Relaxed point defects in GaIn3As4 (P-43m)

Each is one defect in a periodic cell, named by the atoms that it adds and removes. Nearby atoms may have rearranged, and its site needn't be the most stable one. Unless it was free, the lattice is the bulk crystal's, which may come from another functional.

One As vacancy (As23Ga6In18, charge -3), relaxed in r2SCAN+rVV10:
47
Lattice="-5.9737 -5.9737 5.9737 -5.9737 5.9737 5.9737 -5.9737 0 -11.9474" pbc="T T T"
As -7.306 -1.283 -10.579
In -8.947 -0.124 -8.868
As -7.479 1.453 -7.359
As -10.435 -1.625 -7.259
Ga -6.073 -0.054 -5.984
In -9.005 3.07 -5.968
Ga -11.906 -0.11 -5.933
Ga -11.707 -5.391 -5.776
In -9.181 -3.633 -5.729
As -7.508 -1.6 -4.641
As -4.626 1.451 -4.562
As -13.23 -1.63 -4.465
As -10.508 1.427 -4.533
In -11.688 -3.599 -3.18
In -5.995 -2.965 -2.988
In -14.82 -0.125 -2.972
In -8.974 -0.118 -3.018
In -3.023 0.025 -3.033
In -11.932 3.075 -3.022
As -10.465 4.722 -1.557
As -10.596 -1.571 -1.522
As -13.314 1.447 -1.49
As -7.436 1.422 -1.481
As -4.519 -1.432 -1.429
As -16.559 -1.302 -1.359
Ga -11.95 -0.059 -0.073
In -8.998 3.05 -0.097
In -8.97 -2.968 -0.01
Ga -5.96 0.046 -0.012
As -7.392 -1.399 1.427
As -10.519 1.451 1.382
As -7.404 4.516 1.43
As -13.518 -1.255 1.483
As -4.506 1.407 1.48
In -15.178 0.632 2.767
In -12.04 -2.899 2.938
In -5.957 -2.97 2.994
In -8.96 0.047 2.984
In -5.924 3.006 3.04
As -7.444 -4.525 4.477
As -10.528 -1.42 4.546
As -13.358 1.44 4.573
As -7.359 1.399 4.588
In -8.933 -2.983 5.963
Ga -11.925 0.029 6.007
In -8.883 3.026 6.029
As -10.427 1.415 7.445

One As vacancy (As23Ga6In18, charge +1), relaxed in r2SCAN+rVV10:
47
Lattice="-5.9737 -5.9737 5.9737 -5.9737 5.9737 5.9737 -5.9737 0 -11.9474" pbc="T T T"
In -8.971 -0.037 -8.861
As -7.338 1.468 -7.466
As -10.474 -1.548 -7.258
Ga -11.942 -0.031 -5.954
Ga -5.986 -0.004 -6.021
In -8.924 2.987 -5.946
In -9.046 -3.154 -5.637
As -4.614 1.493 -4.566
As -13.271 -1.532 -4.503
As -7.378 -1.441 -4.523
As -10.504 1.419 -4.534
In -11.638 -3.107 -3.07
In -14.846 -0.016 -2.982
In -8.912 0.017 -2.978
In -3.07 0.026 -3.041
In -11.905 2.995 -2.949
As -10.472 4.699 -1.557
As -16.455 -1.459 -1.459
As -10.443 -1.429 -1.417
As -4.521 -1.425 -1.419
As -13.417 1.474 -1.355
As -7.384 1.463 -1.426
In -8.959 3.067 -0.075
In -8.906 -2.998 0.03
Ga -11.962 -0.017 -0.025
Ga -5.972 0 0.003
As -10.493 1.461 1.37
As -7.428 4.569 1.435
As -1.48 -1.481 1.482
As -7.362 -1.444 1.464
As -13.471 -1.3 1.458
As -4.535 1.388 1.478
In -15.104 0.414 2.771
In -5.903 -2.998 3.001
In -11.997 -2.899 2.994
In -8.95 0.021 2.956
In -11.899 2.984 2.999
In -6.009 2.967 2.963
As -7.457 -4.513 4.5
As -10.482 -1.424 4.543
As -13.374 1.442 4.52
As -7.393 1.409 4.556
Ga -6.323 5.642 5.649
Ga -11.957 -0.023 5.95
In -8.976 -2.995 6.03
In -8.989 2.932 5.971
As -10.504 1.371 7.42

One As vacancy (As23Ga6In18, charge -1), relaxed in r2SCAN+rVV10:
47
Lattice="-5.9737 -5.9737 5.9737 -5.9737 5.9737 5.9737 -5.9737 0 -11.9474" pbc="T T T"
In -9.048 -0.142 -8.761
As -7.436 1.458 -7.454
As -10.476 -1.678 -7.123
Ga -5.94 0.033 -6.088
In -8.985 3.047 -5.999
Ga -11.953 -0.075 -5.898
Ga -12.164 -5.649 -5.614
In -8.863 -3.351 -5.551
As -7.301 -1.423 -4.599
As -4.541 1.473 -4.585
As -13.391 -1.495 -4.464
As -10.488 1.428 -4.544
In -11.941 -3.565 -3.527
In -8.936 -0.084 -3.024
In -3.02 0.017 -3.008
In -11.886 3.045 -2.986
In -14.929 -0.036 -2.871
As -10.565 -1.695 -1.718
As -10.386 4.784 -1.676
As -7.414 1.418 -1.453
As -4.517 -1.411 -1.396
As -13.305 1.447 -1.427
As -16.616 -1.219 -1.196
Ga -11.871 -0.142 -0.181
In -8.942 -2.962 -0.078
In -8.963 3.095 -0.127
Ga -5.971 0.047 0.058
As -10.487 1.43 1.294
As -7.385 -1.451 1.445
As -13.355 -1.389 1.376
As -7.409 4.547 1.44
As -1.531 -1.453 1.517
As -4.539 1.437 1.57
In -14.871 0.467 2.58
In -8.951 0.04 2.941
In -11.975 -2.971 2.961
In -11.868 3.001 2.966
In -5.962 -3.002 3.059
In -5.969 3.083 3.108
As -10.545 -1.395 4.516
As -13.323 1.454 4.516
As -7.509 -4.502 4.556
As -7.379 1.398 4.58
In -9.035 -2.939 6
Ga -11.954 0.02 5.984
In -8.967 2.949 5.999
As -10.503 1.4 7.46

One As vacancy (As23Ga6In18, charge -2, atomic moments summing to 0.6 μB), relaxed in r2SCAN+rVV10:
47
Lattice="-5.9737 -5.9737 5.9737 -5.9737 5.9737 5.9737 -5.9737 0 -11.9474" pbc="T T T"
In -9.009 -0.139 -8.803
As -7.447 1.462 -7.429
As -10.467 -1.658 -7.177
Ga -5.994 0.013 -6.053
In -8.988 3.053 -5.992
Ga -11.941 -0.095 -5.897
Ga -11.991 -5.579 -5.687
In -8.946 -3.419 -5.625
As -7.374 -1.469 -4.605
As -4.58 1.477 -4.581
As -10.494 1.43 -4.541
As -13.298 -1.579 -4.443
In -11.759 -3.636 -3.4
In -8.955 -0.085 -3.007
In -3.034 0.023 -3.024
In -11.911 3.055 -3.01
In -14.881 -0.084 -2.919
As -10.578 -1.632 -1.622
As -10.426 4.761 -1.631
As -13.303 1.441 -1.46
As -7.419 1.429 -1.46
As -4.521 -1.421 -1.41
As -16.593 -1.263 -1.274
Ga -11.899 -0.106 -0.126
In -8.984 3.082 -0.117
In -8.949 -2.953 -0.047
Ga -5.966 0.044 0.028
As -10.5 1.443 1.334
As -7.383 -1.427 1.445
As -1.469 -1.396 1.447
As -13.442 -1.316 1.427
As -7.414 4.534 1.438
As -4.525 1.419 1.53
In -15.028 0.564 2.645
In -12.007 -2.929 2.949
In -5.962 -3 3.038
In -8.956 0.044 2.962
In -11.912 3.004 2.976
In -5.951 3.043 3.075
As -7.497 -4.514 4.518
As -10.535 -1.407 4.533
As -13.347 1.451 4.536
As -7.371 1.394 4.588
In -8.985 -2.954 5.996
Ga -11.953 0.02 5.987
In -8.946 2.968 6.009
As -10.478 1.395 7.452

One As vacancy (As23Ga6In18, charge -4, atomic moments summing to 0.6 μB), relaxed in r2SCAN+rVV10:
47
Lattice="-5.9737 -5.9737 5.9737 -5.9737 5.9737 5.9737 -5.9737 0 -11.9474" pbc="T T T"
As -7.31 -1.33 -10.569
In -8.919 -0.082 -8.894
As -7.383 1.475 -7.429
As -10.443 -1.536 -7.305
Ga -11.925 -0.059 -5.964
Ga -6.06 -0.05 -5.988
In -8.952 3.018 -6.003
Ga -11.597 -5.48 -5.678
In -9.305 -3.532 -5.644
As -7.51 -1.558 -4.631
As -4.579 1.428 -4.558
As -13.257 -1.552 -4.484
As -10.51 1.444 -4.539
In -11.596 -3.503 -3.312
In -6.028 -2.962 -2.982
In -14.835 -0.088 -2.961
In -8.984 -0.093 -3.007
In -2.978 0.038 -2.996
In -11.971 3.022 -2.981
As -10.607 -1.53 -1.508
As -7.425 1.429 -1.464
As -10.482 4.65 -1.516
As -16.524 -1.35 -1.374
As -4.525 -1.436 -1.433
As -13.386 1.471 -1.407
Ga -11.968 -0.047 -0.056
In -9.005 3.022 -0.062
In -8.974 -2.97 -0.043
Ga -5.958 0.036 -0.011
As -7.401 -1.408 1.421
As -10.537 1.447 1.411
As -4.496 1.416 1.449
As -7.403 4.513 1.433
As -13.484 -1.319 1.481
In -15.255 0.477 2.691
In -12 -2.933 2.934
In -5.965 -2.959 3.017
In -8.966 0.038 2.983
In -5.904 3.005 3.018
As -7.378 -4.554 4.548
As -10.528 -1.42 4.548
As -13.414 1.395 4.517
As -7.387 1.436 4.558
In -8.911 -2.967 5.957
Ga -11.956 0.042 5.989
In -8.915 3.019 6.047
As -10.472 1.415 7.449

One Ga vacancy (As24Ga5In18, charge -3), loosely relaxed in r2SCAN+rVV10:
47
Lattice="-5.9737 -5.9737 5.9737 -5.9737 5.9737 5.9737 -5.9737 0 -11.9474" pbc="T T T"
In -8.882 -0.127 -9.034
As -10.502 -1.443 -7.413
As -7.414 1.434 -7.44
In -9.035 3.027 -6.102
Ga -5.982 0.009 -6.004
In -9.04 -3.058 -5.889
As -10.674 -4.693 -4.689
As -13.195 4.686 -4.715
As -7.406 -1.439 -4.551
As -4.535 1.427 -4.537
As -10.517 1.456 -4.543
In -11.864 -3.047 -3.062
In -5.956 -2.959 -2.966
In -8.969 0.007 -3.003
In -12.065 3.027 -3.048
In -2.905 0.095 -2.924
As -10.524 4.536 -1.466
As -10.529 -1.425 -1.435
As -4.49 -1.431 -1.421
As -13.414 1.429 -1.439
As -7.402 1.438 -1.435
In -8.958 -2.975 -0.003
Ga -11.984 0.009 -0.003
Ga -5.934 0.01 0.003
In -8.96 3.016 -0.004
As -13.428 -1.434 1.418
As -7.385 -1.429 1.434
As -10.514 1.438 1.431
As -4.498 1.43 1.434
As -7.395 4.533 1.462
In -15.009 0.095 2.919
In -11.958 -2.959 2.962
In -8.945 0.007 2.997
In -5.849 3.028 3.04
In -6.044 -3.05 3.056
As -10.509 -1.437 4.548
As -13.379 1.427 4.533
As -7.394 1.455 4.536
As -7.237 -4.697 4.684
As -4.724 4.691 4.709
In -8.873 -3.059 5.879
Ga -11.937 0.007 6.001
Ga -5.971 -0.009 5.972
In -8.882 3.025 6.088
As -7.413 -1.445 7.409
As -10.5 1.432 7.431
In -9.032 -0.127 9.028

One Ga vacancy (As24Ga5In18, charge -2, atomic moments summing to 0.6 μB), relaxed in r2SCAN+rVV10:
47
Lattice="-5.9737 -5.9737 5.9737 -5.9737 5.9737 5.9737 -5.9737 0 -11.9474" pbc="T T T"
As -7.278 -1.294 -10.618
As -7.429 1.427 -7.429
In -9.016 3.051 -6.087
Ga -5.987 0.003 -6.008
In -9.016 -3.06 -5.942
As -10.622 -4.685 -4.648
As -7.418 -1.449 -4.561
As -10.511 1.468 -4.559
As -4.55 1.424 -4.549
In -11.897 -3.062 -3.048
In -5.962 -2.967 -2.974
In -8.974 0.004 -3.009
In -12.005 3.031 -3.031
In -2.932 0.099 -2.943
As -13.404 1.42 -1.463
As -10.509 4.544 -1.457
As -10.534 -1.436 -1.448
As -4.504 -1.425 -1.437
As -7.404 1.429 -1.44
As -16.632 -1.269 -1.284
In -8.96 -2.975 -0.003
Ga -11.967 0.01 -0.004
Ga -5.943 0.009 0.004
In -8.95 3.011 -0.001
As -13.408 -1.433 1.423
As -7.383 -1.434 1.436
As -10.503 1.435 1.434
As -4.515 1.438 1.443
As -7.399 4.551 1.464
In -2.953 -0.103 2.947
In -14.972 0.076 2.94
In -6.049 -3.075 3.044
In -11.949 -2.965 2.97
In -8.937 0.006 3.003
In -5.873 3.052 3.033
As -4.559 -1.463 4.541
As -13.372 1.428 4.541
As -7.386 1.475 4.545
As -10.504 -1.436 4.556
As -7.283 -4.7 4.67
In -8.892 -3.062 5.895
Ga -11.931 0.008 6.001
Ga -5.971 0.005 5.972
In -8.901 3.041 6.056
As -7.397 -1.457 7.387
As -10.488 1.427 7.435
In -9.005 -0.139 9

One In vacancy (As24Ga6In17, charge -3), loosely relaxed in r2SCAN+rVV10:
47
Lattice="-5.9737 -5.9737 5.9737 -5.9737 5.9737 5.9737 -5.9737 0 -11.9474" pbc="T T T"
In -8.842 0.07 -8.854
As -7.124 1.633 -7.623
As -10.49 -1.406 -7.399
In -8.84 2.88 -6.06
Ga -6.075 0.055 -6.036
Ga -11.844 -5.919 -5.913
In -9.08 -3.092 -5.89
Ga -12.006 -0.058 -5.899
As -7.468 -1.425 -4.559
As -10.489 1.439 -4.561
As -4.551 1.439 -4.561
As -10.797 -4.339 -4.327
As -13.103 -1.631 -4.348
In -14.806 -0.101 -3.068
In -6.022 -2.976 -3.01
In -2.987 0.033 -2.989
In -11.946 2.981 -2.987
In -5.998 2.996 -2.999
In -9.086 -0.099 -2.91
As -10.789 -1.625 -1.625
As -16.424 -1.423 -1.414
As -4.549 -1.429 -1.441
As -13.405 1.438 -1.414
As -7.428 1.405 -1.444
As -10.517 4.559 -1.426
In -9.075 -2.891 -0.1
Ga -11.891 -0.058 -0.075
Ga -5.96 0.03 0.023
In -8.964 2.99 -0.01
As -13.404 -1.407 1.424
As -7.414 -1.447 1.408
As -1.428 -1.417 1.424
As -10.521 1.432 1.429
As -4.481 1.438 1.448
As -7.397 4.542 1.441
In -15.05 0.073 2.875
In -5.948 -2.98 2.999
In -8.96 -0.003 2.986
In -5.923 2.999 3.011
As -13.439 1.437 4.527
As -7.398 1.431 4.545
As -7.395 -4.538 4.559
As -10.504 -1.447 4.567
Ga -11.96 0.028 5.952
In -8.958 2.99 5.98
In -8.844 -2.895 6.071
As -10.491 1.405 7.417

One In vacancy (As24Ga6In17, charge -2, atomic moments summing to 0.6 μB), loosely relaxed in r2SCAN+rVV10:
47
Lattice="-5.9737 -5.9737 5.9737 -5.9737 5.9737 5.9737 -5.9737 0 -11.9474" pbc="T T T"
In -8.821 0.075 -8.873
As -7.101 1.636 -7.606
As -10.478 -1.402 -7.418
In -8.827 2.89 -6.059
Ga -6.062 0.046 -6.031
Ga -11.848 -5.923 -5.915
In -9.095 -3.087 -5.891
Ga -11.953 -0.038 -5.92
As -7.464 -1.436 -4.575
As -10.482 1.459 -4.567
As -4.565 1.431 -4.546
As -13.093 -1.578 -4.359
As -10.816 -4.334 -4.332
In -6.018 -2.982 -3.014
In -14.82 -0.09 -3.038
In -9.073 -0.088 -2.958
In -2.984 0.027 -2.987
In -11.946 2.99 -2.987
In -5.993 3 -2.98
As -10.792 -1.571 -1.603
As -16.424 -1.429 -1.403
As -4.554 -1.432 -1.444
As -7.438 1.396 -1.445
As -13.419 1.459 -1.415
As -10.515 4.554 -1.419
In -9.083 -2.949 -0.103
Ga -11.96 -0.036 -0.053
Ga -5.967 0.019 0.016
In -8.96 2.985 -0.006
As -7.439 -1.451 1.391
As -13.416 -1.407 1.448
As -1.425 -1.42 1.415
As -10.526 1.418 1.417
As -7.394 4.537 1.444
As -4.491 1.43 1.455
In -15.071 0.076 2.889
In -5.95 -2.973 2.983
In -8.96 -0.002 2.986
In -5.924 2.997 3.015
As -13.428 1.425 4.516
As -7.379 -4.541 4.551
As -10.483 -1.448 4.583
As -7.393 1.422 4.551
Ga -11.955 0.018 5.96
In -8.961 2.985 5.976
In -8.833 -2.939 6.077
As -10.488 1.402 7.416

One interstitial As atom (As25Ga6In18, charge +1), relaxed in r2SCAN+rVV10:
49
Lattice="-5.9737 -5.9737 5.9737 -5.9737 5.9737 5.9737 -5.9737 0 -11.9474" pbc="T T T"
In -8.766 0.077 -9.135
As -10.428 -1.223 -7.482
As -7.256 1.425 -7.452
In -8.845 -2.74 -6.097
In -8.873 2.841 -5.996
Ga -5.865 0.053 -5.943
As -12.557 -4.744 -5.352
As -10.355 -4.106 -4.463
As -7.316 -1.338 -4.531
As -10.475 1.391 -4.534
As -4.457 1.472 -4.491
In -5.954 -2.934 -2.979
In -8.901 0.023 -2.964
In -2.908 0.02 -2.917
In -11.903 -2.737 -2.835
In -11.851 2.793 -2.827
As -7.488 -4.487 -1.506
As -10.506 4.575 -1.463
As -4.509 -1.411 -1.416
As -7.376 1.495 -1.442
As -10.471 -1.261 -1.303
As -13.419 1.396 -1.316
Ga -5.96 0.047 -0.058
In -8.958 -2.944 -0.006
In -8.972 3.011 -0.024
Ga -11.979 0.035 0.129
As -4.464 1.441 1.309
As -13.418 -1.468 1.421
As -7.386 -1.362 1.355
As -10.522 1.501 1.444
As -7.429 4.527 1.448
In -5.821 -2.755 2.883
In -14.988 0.017 2.891
In -8.954 0.022 2.917
In -5.965 2.871 2.872
In -11.933 -2.953 2.978
As -7.464 -4.118 4.394
As -4.431 4.315 4.425
As -10.631 -1.255 4.473
As -7.397 1.4 4.493
In -9.107 -2.732 5.921
Ga -12.12 0.031 5.942
In -9.13 2.757 5.878
Ga -5.983 0.022 5.983
Ga -6.047 4.985 6.042
As -7.432 -1.355 7.432
As -10.667 1.365 7.422
As -7.604 3.999 7.589
In -8.992 0.087 8.977

One interstitial As atom (As25Ga6In18, charge -1), loosely relaxed in r2SCAN+rVV10:
49
Lattice="-5.9737 -5.9737 5.9737 -5.9737 5.9737 5.9737 -5.9737 0 -11.9474" pbc="T T T"
As -7.417 1.399 -7.485
In -9.029 -2.962 -6.069
Ga -5.962 0.077 -5.995
In -8.95 2.929 -6.015
As -11.445 -4.077 -5.398
As -7.41 -1.349 -4.652
As -10.544 1.452 -4.553
As -9.611 -3.842 -3.591
In -3.127 -0.07 -3.132
In -6.169 -2.974 -2.989
In -9.001 -0.03 -3.032
In -12.038 2.929 -2.985
In -5.977 2.987 -2.983
In -11.999 -2.898 -2.902
As -4.63 -1.455 -1.49
As -7.44 1.415 -1.482
As -13.437 1.396 -1.383
As -10.602 4.479 -1.42
As -10.576 -1.296 -1.343
In -8.943 -2.954 -0.091
Ga -5.987 0.011 -0.049
In -8.998 2.938 -0.029
Ga -11.945 0.095 0.107
As -4.54 1.466 1.313
As -10.525 -4.462 1.35
As -13.385 -1.465 1.403
As -7.42 -1.405 1.391
As -7.432 4.494 1.39
As -10.559 1.513 1.521
In -3.013 0.032 2.851
In -6.005 2.914 2.914
In -6.045 -2.965 3.009
In -9.004 -0.022 2.956
In -14.885 -0.191 3.101
As -7.519 -4.668 4.367
As -4.562 -1.326 4.448
As -4.529 4.418 4.439
As -7.451 1.42 4.498
As -10.498 -1.45 4.555
As -13.328 1.323 4.639
Ga -6.079 5.729 5.805
In -8.853 -3.012 5.907
Ga -5.993 0.04 5.941
In -9.052 2.938 5.907
Ga -11.882 -0.032 6.05
As -7.427 -1.361 7.398
As -7.487 4.432 7.359
As -10.547 1.464 7.455
In -9 0.019 8.951

One interstitial As atom (As25Ga6In18, charge -3), relaxed in r2SCAN+rVV10:
49
Lattice="-5.9737 -5.9737 5.9737 -5.9737 5.9737 5.9737 -5.9737 0 -11.9474" pbc="T T T"
In -8.903 -0.042 -8.919
As -7.347 1.603 -7.573
As -10.532 -1.412 -7.347
Ga -5.841 0.267 -6.168
In -8.913 2.979 -5.944
In -9.023 -2.938 -5.768
As -10.798 -4.817 -4.826
As -7.186 -1.115 -4.825
As -13.31 -1.413 -4.512
As -10.491 1.417 -4.512
As -8.917 -3.055 -3.057
In -11.684 -2.936 -3.084
In -3.117 -0.029 -3.114
In -6.217 -2.899 -2.976
In -8.93 -0.175 -3.018
In -11.936 2.998 -2.966
In -5.984 2.992 -2.993
In -14.836 -0.03 -2.841
As -4.639 -1.422 -1.452
As -7.435 1.413 -1.451
As -10.453 4.635 -1.518
As -13.426 1.558 -1.315
As -10.666 -1.195 -1.224
In -8.833 -2.938 -0.213
Ga -5.964 0.058 0.012
In -9.021 2.983 -0.036
Ga -12.031 0.17 0.159
As -10.427 -4.367 1.323
As -7.385 -1.406 1.414
As -4.469 1.395 1.442
As -13.428 -1.361 1.505
As -7.427 4.394 1.517
As -10.576 1.562 1.563
In -5.978 -2.991 3.012
In -9.033 -0.042 2.973
In -14.934 0.219 2.966
In -5.974 2.84 3.003
As -7.492 -4.639 4.419
As -4.56 4.418 4.5
As -10.454 -1.543 4.611
As -7.488 1.392 4.553
As -13.108 1.181 4.801
Ga -6.183 5.75 5.804
In -8.835 -3.047 6.001
Ga -5.999 0.056 5.988
In -9.134 2.897 5.952
Ga -11.829 -0.208 6.198
As -7.528 4.391 7.366
As -10.471 1.33 7.556

One interstitial As atom (As25Ga6In18, charge +2, atomic moments summing to 0.5 μB), loosely relaxed in r2SCAN+rVV10:
49
Lattice="-5.9737 -5.9737 5.9737 -5.9737 5.9737 5.9737 -5.9737 0 -11.9474" pbc="T T T"
As -10.502 -1.455 -7.415
As -7.425 1.399 -7.386
In -8.881 -3.002 -5.978
Ga -5.978 -0.016 -5.97
In -8.932 2.977 -5.952
As -12.243 -3.258 -5.673
As -4.56 1.437 -4.575
As -10.434 -4.621 -4.487
As -7.384 -1.438 -4.529
As -13.386 -1.342 -4.529
As -10.485 1.436 -4.544
In -3.108 -0.132 -3.113
In -8.929 0.007 -3.011
In -11.928 2.967 -3.01
In -5.971 2.973 -2.997
In -15.034 0.072 -2.878
In -11.905 -2.98 -2.781
As -4.557 -1.457 -1.42
As -10.449 -1.374 -1.388
As -13.33 1.407 -1.443
As -7.4 1.439 -1.448
As -10.547 4.512 -1.416
In -8.949 -3.001 0.007
Ga -11.915 0.015 0.027
Ga -5.992 -0.006 -0.036
In -8.957 2.972 -0.014
As -13.355 -1.429 1.417
As -7.403 -1.429 1.403
As -10.496 1.444 1.44
As -4.579 1.384 1.44
As -7.379 4.532 1.396
In -5.969 -2.988 2.91
In -8.925 0.009 2.952
In -2.978 -0.002 2.97
In -11.942 2.969 2.983
In -5.995 2.967 2.958
In -14.823 -0.132 3.12
As -7.454 -4.621 4.452
As -10.539 -1.378 4.472
As -7.404 1.438 4.519
As -4.532 4.459 4.529
As -13.36 1.44 4.56
In -9.162 -2.998 5.935
Ga -5.931 0.075 5.933
Ga -11.936 0.002 5.962
In -8.945 2.977 5.951
Ga -5.975 5.818 5.971
As -10.491 1.421 7.377
As -7.423 4.5 7.423

One interstitial As atom (As25Ga6In18, charge -2, atomic moments summing to 0.6 μB), loosely relaxed in r2SCAN+rVV10:
49
Lattice="-5.9737 -5.9737 5.9737 -5.9737 5.9737 5.9737 -5.9737 0 -11.9474" pbc="T T T"
In -8.911 -0.037 -8.92
As -7.345 1.59 -7.559
As -10.537 -1.409 -7.356
Ga -5.844 0.292 -6.131
In -8.917 2.98 -5.959
In -9.012 -2.932 -5.815
As -10.773 -4.775 -4.794
As -7.203 -1.142 -4.804
As -13.324 -1.408 -4.515
As -10.498 1.437 -4.521
As -8.892 -3.048 -3.09
In -11.716 -2.917 -3.072
In -3.077 -0.02 -3.071
In -6.167 -2.892 -2.992
In -8.929 -0.098 -3.021
In -11.948 2.994 -2.959
In -14.877 -0.022 -2.882
As -10.485 4.626 -1.482
As -4.627 -1.414 -1.445
As -7.424 1.429 -1.443
As -10.648 -1.209 -1.253
As -13.442 1.538 -1.34
In -8.841 -2.921 -0.193
Ga -5.964 0.051 0.019
In -9.02 2.98 -0.025
Ga -12.026 0.179 0.129
As -10.406 -4.375 1.347
As -7.386 -1.406 1.424
As -4.474 1.397 1.443
As -13.405 -1.379 1.478
As -10.572 1.542 1.548
As -7.439 4.387 1.529
In -11.945 -2.982 2.98
In -5.981 -2.999 3.013
In -9.026 -0.04 2.98
In -14.934 0.15 2.963
In -5.973 2.838 3.008
As -7.445 -4.641 4.478
As -4.556 4.422 4.497
As -10.454 -1.542 4.604
As -7.481 1.391 4.556
As -13.134 1.22 4.76
In -9.128 2.893 5.946
Ga -6.15 5.711 5.859
In -8.844 -3.047 6.006
Ga -6 0.049 5.99
Ga -11.88 -0.242 6.161
As -7.539 4.38 7.386
As -10.521 1.329 7.504

One interstitial In atom (As24Ga6In19, charge +3), relaxed in r2SCAN+rVV10:
49
Lattice="-5.9737 -5.9737 5.9737 -5.9737 5.9737 5.9737 -5.9737 0 -11.9474" pbc="T T T"
As -7.377 1.371 -7.451
In -8.959 -2.809 -5.978
Ga -5.97 0.01 -5.951
In -8.96 2.808 -5.982
As -4.534 1.436 -4.56
As -10.577 -4.501 -4.496
As -7.363 -1.409 -4.508
As -10.541 1.376 -4.504
In -11.87 3.112 -3.111
In -8.924 0.003 -2.975
In -3.016 -0.018 -2.992
In -12.024 -2.86 -2.864
In -5.866 2.874 -2.862
As -13.318 1.467 -1.48
As -10.442 -1.43 -1.414
As -4.557 -1.428 -1.443
As -7.416 1.413 -1.397
As -10.545 4.499 -1.37
In -8.926 -2.99 0.037
In -14.935 0.007 0.003
Ga -11.785 0.022 0.017
Ga -5.973 -0.026 -0.004
Ga -0.161 0.026 -0.019
In -8.931 2.981 0.023
As -7.388 -1.43 1.436
As -1.502 -1.434 1.407
As -4.53 1.416 1.389
As -7.41 4.578 1.427
As -13.32 -1.475 1.464
As -10.468 1.457 1.474
In -6.079 2.874 2.859
In -5.988 -2.992 2.974
In -8.93 -0.02 2.983
In -3.023 0.002 2.963
In -11.929 2.981 2.994
In -14.935 -0.011 3.168
As -7.45 -4.517 4.493
As -10.508 -1.394 4.543
As -4.58 -1.408 4.502
As -4.594 4.505 4.5
As -7.41 1.432 4.554
As -13.349 1.463 4.567
In -8.987 -2.991 5.944
Ga -5.975 0.008 5.947
In -8.992 2.982 5.925
Ga -11.947 0.002 5.972
As -7.375 -1.474 7.341
As -10.543 1.466 7.373
In -8.958 -0.008 8.773

In in place of one As atom (As23Ga6In19, charge -2), loosely relaxed in r2SCAN+rVV10:
48
Lattice="-5.9737 -5.9737 5.9737 -5.9737 5.9737 5.9737 -5.9737 0 -11.9474" pbc="T T T"
As -7.412 1.465 -7.408
In -8.958 -2.933 -5.974
Ga -5.961 0.027 -6.008
In -8.956 2.984 -5.97
In -10.531 -4.567 -4.568
As -7.369 -1.378 -4.566
As -4.514 1.436 -4.583
As -10.515 1.439 -4.548
In -6.017 -2.97 -2.978
In -11.918 -2.932 -2.979
In -8.972 -0.015 -3
In -2.999 -0.01 -3.033
In -11.938 2.988 -2.994
In -5.937 2.959 -2.999
In -14.937 0.026 -2.934
As -10.534 -1.37 -1.381
As -4.54 -1.441 -1.445
As -7.404 1.427 -1.443
As -13.349 1.467 -1.426
As -10.499 4.494 -1.39
In -8.944 -2.965 -0.032
Ga -11.966 0.026 0.042
Ga -5.966 -0.003 -0.025
In -8.983 2.933 0.024
As -7.398 -1.414 1.427
As -4.515 1.425 1.365
As -7.407 4.499 1.425
As -13.35 -1.468 1.462
As -10.535 1.429 1.493
In -2.948 0.029 2.94
In -5.948 2.93 2.939
In -5.974 -2.955 3.018
In -14.925 -0.02 3.016
In -8.965 -0.014 3.001
As -7.439 -4.565 4.489
As -4.517 -1.352 4.495
As -7.415 1.439 4.529
As -4.56 4.475 4.49
As -10.515 -1.439 4.558
As -13.35 1.405 4.576
Ga -6 5.918 5.925
In -8.91 -2.968 5.964
Ga -11.941 -0.002 6.01
Ga -5.976 0.01 5.964
In -9.006 2.941 5.986
As -7.432 -1.368 7.426
As -7.442 4.483 7.37
As -10.542 1.424 7.453

In in place of one As atom (As23Ga6In19, charge -1, atomic moments summing to 0.6 μB), loosely relaxed in r2SCAN+rVV10:
48
Lattice="-5.9737 -5.9737 5.9737 -5.9737 5.9737 5.9737 -5.9737 0 -11.9474" pbc="T T T"
As -10.478 -1.451 -7.367
As -7.482 1.453 -7.365
In -8.828 -3.024 -5.951
Ga -11.953 -0.028 -5.958
Ga -5.986 0.05 -6.004
In -9.019 3.01 -5.964
In -10.601 -4.58 -4.592
As -4.545 1.455 -4.576
As -13.382 -1.429 -4.499
As -7.352 -1.387 -4.549
As -10.527 1.429 -4.542
In -5.966 -2.953 -2.976
In -14.934 0.003 -2.958
In -8.969 -0.014 -3.003
In -3.02 -0.006 -3.048
In -11.934 3.024 -3.035
In -11.944 -2.989 -2.887
As -13.3 1.44 -1.48
As -7.413 1.435 -1.452
As -10.515 4.586 -1.459
As -10.512 -1.388 -1.387
As -4.527 -1.425 -1.434
In -8.945 -2.952 0.009
Ga -11.928 0.034 0.016
Ga -5.971 0.006 -0.023
In -8.987 2.988 -0.031
As -13.363 -1.432 1.417
As -7.385 -1.407 1.442
As -4.52 1.404 1.393
As -7.418 4.509 1.416
As -10.516 1.458 1.456
In -5.975 2.918 2.93
In -11.939 -2.983 2.981
In -5.967 -2.966 3.015
In -14.802 0.045 3.044
In -8.964 0.002 2.992
In -2.985 -0.02 2.983
As -7.466 -4.553 4.463
As -7.401 1.413 4.545
As -4.589 4.487 4.467
As -10.509 -1.435 4.554
As -13.306 1.466 4.614
Ga -6.057 5.911 5.864
In -8.925 -2.986 5.975
Ga -11.927 -0.017 6.016
In -8.998 2.933 5.974
As -10.528 1.423 7.444
As -7.463 4.501 7.362
